Relaxed structures: I41/amd MoB(001) on Fm-3m SnF3(100)

4 cells of MoB(001) on 1 of SnF3(100), with [100] along [011]; the film is strained by −1.5% and −1.5% in the plane and +1.4% along its normal. The learned potential PET-MAD placed the film on the substrate, for up to three pairs of terminations. DFT then relaxed up to 6 Å on each side of the interface, with the rest of the substrate held and the rest of the film rigid, and the same atoms of each slab alone.

The interface (24 B, 30 F, 24 Mo and 10 Sn atoms), relaxed in r2SCAN+rVV10:
88
Lattice="6.1395 0 0 0 6.1395 0 0 0 48" pbc="T T F"
F 6.086 0.199 7.296
F 1.417 4.397 8.916
Sn 3.081 2.627 8.979
F 4.707 4.386 8.952
Sn 6.131 5.793 9.125
F 1.4 1.028 9.588
F 4.718 1.019 9.625
F 0.011 5.295 11.047
F 3.069 3.047 11.122
Sn 0 0 13.151
F 1.667 1.667 13.151
F 4.472 1.667 13.151
Sn 3.07 3.07 13.151
F 1.667 4.472 13.151
F 4.472 4.472 13.151
F 3.07 3.07 15.134
F 0 0 15.509
Sn 0 0 17.492
F 1.402 1.402 17.492
F 4.737 1.402 17.492
Sn 3.07 3.07 17.492
F 1.402 4.737 17.492
F 4.737 4.737 17.492
F 0 0 19.476
F 3.07 3.07 19.851
Sn 0 0 21.834
F 1.667 1.667 21.834
F 4.472 1.667 21.834
Sn 3.07 3.07 21.834
F 1.667 4.472 21.834
F 4.472 4.472 21.834
F 1.1 0.001 23.867
F 3.108 3.075 23.86
F 5.311 1.417 25.353
F 5.302 4.757 25.368
Sn 0.528 0.014 25.733
F 1.913 1.428 26.054
Sn 3.557 3.081 26.061
F 1.902 4.732 26.064
F 6.109 0.037 27.59
B 1.625 1.585 29.481
B 4.67 1.586 29.479
B 1.625 4.632 29.483
B 4.67 4.631 29.481
Mo 0.08 0.039 29.812
Mo 3.147 0.039 29.904
Mo 0.08 3.108 29.905
Mo 3.15 3.108 29.868
Mo 1.596 1.565 31.755
Mo 4.7 1.566 31.755
Mo 1.596 4.652 31.756
Mo 4.7 4.651 31.755
B 3.149 0.039 32.432
B 0.079 3.109 32.445
B 3.148 3.109 32.414
B 0.079 0.039 32.454
B 1.614 0.039 33.494
B 4.683 0.039 33.494
B 1.618 3.109 33.483
B 4.679 3.109 33.483
Mo 0.079 1.578 34.216
Mo 3.148 1.577 34.203
Mo 0.079 4.64 34.216
Mo 3.148 4.641 34.203
Mo 1.614 0.039 36.005
Mo 4.684 0.039 36.005
Mo 1.614 3.109 36.005
Mo 4.684 3.109 36.005
B 0.078 1.574 36.72
B 3.148 1.574 36.72
B 0.078 4.644 36.72
B 3.148 4.644 36.72
B 0.077 0.039 37.785
B 3.147 0.039 37.785
B 0.077 3.109 37.785
B 3.147 3.109 37.785
Mo 1.614 1.574 38.439
Mo 4.683 1.574 38.439
Mo 1.614 4.644 38.439
Mo 4.683 4.644 38.439
Mo 0.079 0.043 40.357
Mo 3.148 0.043 40.357
Mo 0.079 3.112 40.357
Mo 3.148 3.112 40.357
B 1.614 1.579 40.693
B 4.684 1.579 40.693
B 1.614 4.649 40.693
B 4.684 4.649 40.693

The slab of Fm-3m SnF3(100) alone (30 F and 10 Sn atoms), relaxed in r2SCAN+rVV10:
40
Lattice="6.1395 0 0 0 6.1395 0 0 0 33.6" pbc="T T F"
F 6.086 0.199 6.608
F 1.417 4.397 8.228
Sn 3.081 2.627 8.29
F 4.707 4.386 8.264
Sn 6.131 5.793 8.437
F 1.4 1.028 8.899
F 4.718 1.019 8.937
F 3.069 3.047 10.433
F 0.011 5.295 10.359
Sn 0 0 12.462
F 1.667 1.667 12.462
F 4.472 1.667 12.462
Sn 3.07 3.07 12.462
F 1.667 4.472 12.462
F 4.472 4.472 12.462
F 3.07 3.07 14.445
F 0 0 14.821
Sn 0 0 16.804
F 1.402 1.402 16.804
F 4.737 1.402 16.804
Sn 3.07 3.07 16.804
F 1.402 4.737 16.804
F 4.737 4.737 16.804
F 0 0 18.787
F 3.07 3.07 19.162
Sn 0 0 21.145
F 1.667 1.667 21.145
F 4.472 1.667 21.145
Sn 3.07 3.07 21.145
F 1.667 4.472 21.145
F 4.472 4.472 21.145
F 3.101 3.074 23.178
F 0.818 6.135 23.249
F 5.107 1.421 24.717
F 5.101 4.739 24.735
Sn 0.344 0.009 25.164
F 1.753 1.44 25.319
Sn 3.471 3.071 25.307
F 1.747 4.717 25.342
F 6.028 0.03 27.009

The strained slab of I41/amd MoB(001) alone (24 B and 24 Mo atoms), relaxed in r2SCAN+rVV10:
48
Lattice="6.1395 0 0 0 6.1395 0 0 0 25.6" pbc="T T F"
B 1.617 1.576 7.167
B 4.687 1.576 7.167
B 1.617 4.645 7.167
B 4.687 4.645 7.167
Mo 0.082 0.041 7.58
Mo 3.152 0.041 7.58
Mo 0.082 3.111 7.58
Mo 3.152 3.111 7.58
Mo 1.617 1.575 9.445
Mo 4.687 1.575 9.445
Mo 1.617 4.645 9.445
Mo 4.687 4.645 9.445
B 0.082 0.041 10.13
B 3.152 0.041 10.13
B 0.082 3.11 10.13
B 3.152 3.11 10.13
B 1.617 0.041 11.183
B 4.687 0.041 11.183
B 1.617 3.11 11.183
B 4.687 3.11 11.183
Mo 0.082 1.575 11.901
Mo 3.152 1.575 11.901
Mo 0.082 4.645 11.901
Mo 3.152 4.645 11.901
Mo 1.617 0.04 13.7
Mo 4.687 0.04 13.7
Mo 1.617 3.11 13.7
Mo 4.687 3.11 13.7
B 0.082 1.575 14.415
B 3.151 1.575 14.415
B 0.082 4.645 14.415
B 3.151 4.645 14.415
B 0.081 0.041 15.48
B 3.151 0.041 15.48
B 0.081 3.11 15.48
B 3.151 3.11 15.48
Mo 1.617 1.575 16.135
Mo 4.687 1.575 16.135
Mo 1.617 4.645 16.135
Mo 4.687 4.645 16.135
Mo 0.082 0.044 18.053
Mo 3.152 0.044 18.053
Mo 0.082 3.114 18.053
Mo 3.152 3.114 18.053
B 1.617 1.581 18.389
B 4.687 1.581 18.389
B 1.617 4.651 18.389
B 4.687 4.651 18.389
